Relaxed structures: β-Al0.5In0.25Ga1.25O3/β-Al1.5Ga0.5O3 on β-Al0.75Ga1.25O3(010)

Each layer is strained to the substrate's lattice, and an alloy is one ordered cell. In a superlattice, the layers' middles were held while the interfaces relaxed.

A superlattice of the two layers (Al28Ga24In4O84), relaxed in r2SCAN:
140
Lattice="5.738 0 0 -2.9034 11.7321 0 0 0 20.9742" pbc="T T T"
O 0.172 1.838 0.045
O 0.053 5.922 0.036
Al -0.064 7.823 0.028
O 0.083 9.747 0.04
Al -1.485 10.657 0.049
Ga 4.291 0.991 0.055
O 2.646 1.866 0.057
O 2.811 6.071 0.091
O 2.657 9.874 0.059
O 4.324 3.841 1.543
O -1.223 7.895 1.509
O 1.265 8.017 1.503
O -1.469 11.639 1.513
Al 1.291 1.759 1.567
O 1.46 3.714 1.552
Ga 0.046 4.892 1.553
Ga 2.877 7.127 1.57
Al 1.476 9.896 1.556
O 1.341 11.705 1.573
Ga 4.27 0.986 3.098
O 0.169 1.789 3.089
O 2.633 1.852 3.089
In 2.945 3.997 3.075
O 0.087 5.896 3.093
O 2.845 6.1 3.088
Ga -0.086 7.821 3.076
O 0.142 9.768 3.088
O 2.631 9.791 3.086
Ga -1.495 10.67 3.076
Al 1.27 1.758 4.62
O 1.451 3.701 4.62
O 4.306 3.847 4.62
Ga 0.035 4.877 4.62
Ga 2.869 7.088 4.62
O -1.253 7.901 4.62
O 1.28 8.01 4.62
Al 1.483 9.892 4.62
O -1.472 11.66 4.62
O 1.351 11.7 4.62
Ga 4.27 0.97 6.161
O 0.163 1.794 6.161
O 2.635 1.848 6.161
In 2.94 3.983 6.161
O 0.082 5.885 6.161
O 2.838 6.088 6.161
Ga -0.08 7.816 6.161
O 0.142 9.767 6.161
O 2.627 9.803 6.161
Ga -1.493 10.664 6.161
Al 1.282 1.772 7.692
O 1.465 3.703 7.713
O 4.301 3.834 7.718
Ga 0.036 4.863 7.693
Ga 2.868 7.099 7.685
O -1.251 7.904 7.704
O 1.274 8.01 7.704
Al 1.478 9.89 7.696
O -1.47 11.67 7.698
O 1.349 11.703 7.701
Ga 4.286 0.981 9.23
O 0.171 1.829 9.238
O 2.644 1.86 9.232
O 0.051 5.843 9.245
O 2.818 6.077 9.195
O 0.141 9.757 9.243
O 2.623 9.824 9.226
Ga -1.488 10.671 9.234
In 2.958 3.992 9.287
Ga -0.092 7.788 9.254
Al 1.32 1.778 10.748
Al 1.476 9.905 10.746
O 4.248 0.016 10.792
Ga 0.011 4.824 10.787
Ga 2.857 7.009 10.766
O -1.264 7.85 10.797
O 1.277 7.988 10.8
O -1.439 11.66 10.784
O 1.515 3.733 10.882
O 4.201 3.887 10.951
Al 4.301 1.045 12.225
O 0.164 1.801 12.229
O 2.749 1.985 12.237
O 2.798 5.844 12.195
O 0.06 5.933 12.236
Al -0.072 7.801 12.247
O 0.081 9.731 12.235
O 2.665 9.876 12.22
Al -1.481 10.657 12.228
Al 2.913 3.94 12.287
O 4.246 0.068 13.693
Al 1.358 1.791 13.683
O 1.56 3.769 13.701
O 4.101 3.933 13.721
Ga -0.02 4.804 13.685
Ga 2.853 6.934 13.68
O -1.268 7.81 13.694
O 1.275 7.967 13.696
Al 1.474 9.925 13.689
O -1.415 11.648 13.687
Al 4.31 1.062 15.15
O 0.17 1.836 15.15
O 2.751 2.001 15.15
Al 2.914 3.954 15.15
O 2.794 5.832 15.15
O 0.041 5.9 15.15
Al -0.079 7.778 15.15
O 0.084 9.731 15.15
O 2.665 9.896 15.15
Al -1.475 10.671 15.15
O 4.246 0.073 16.606
Al 1.364 1.808 16.606
O 1.562 3.766 16.606
O 4.1 3.919 16.606
Ga -0.019 4.791 16.606
Ga 2.854 6.941 16.606
O -1.265 7.813 16.606
O 1.273 7.966 16.606
Al 1.471 9.924 16.606
O -1.411 11.659 16.606
Al 2.91 3.954 18.016
O 0.066 5.943 18.039
Al 4.302 1.056 18.062
O 0.172 1.793 18.06
O 2.746 1.984 18.067
O 2.803 5.862 18.097
Al -0.074 7.804 18.053
O 0.082 9.733 18.053
O 2.669 9.87 18.068
Al -1.48 10.666 18.066
O 4.217 3.898 19.33
O 1.511 3.747 19.394
O 4.24 0.018 19.48
Al 1.329 1.765 19.527
Ga 0.018 4.855 19.499
Ga 2.87 7.035 19.519
O -1.233 7.848 19.531
O 1.267 7.997 19.533
Al 1.475 9.913 19.538
O -1.442 11.624 19.544
In 2.959 3.997 20.971
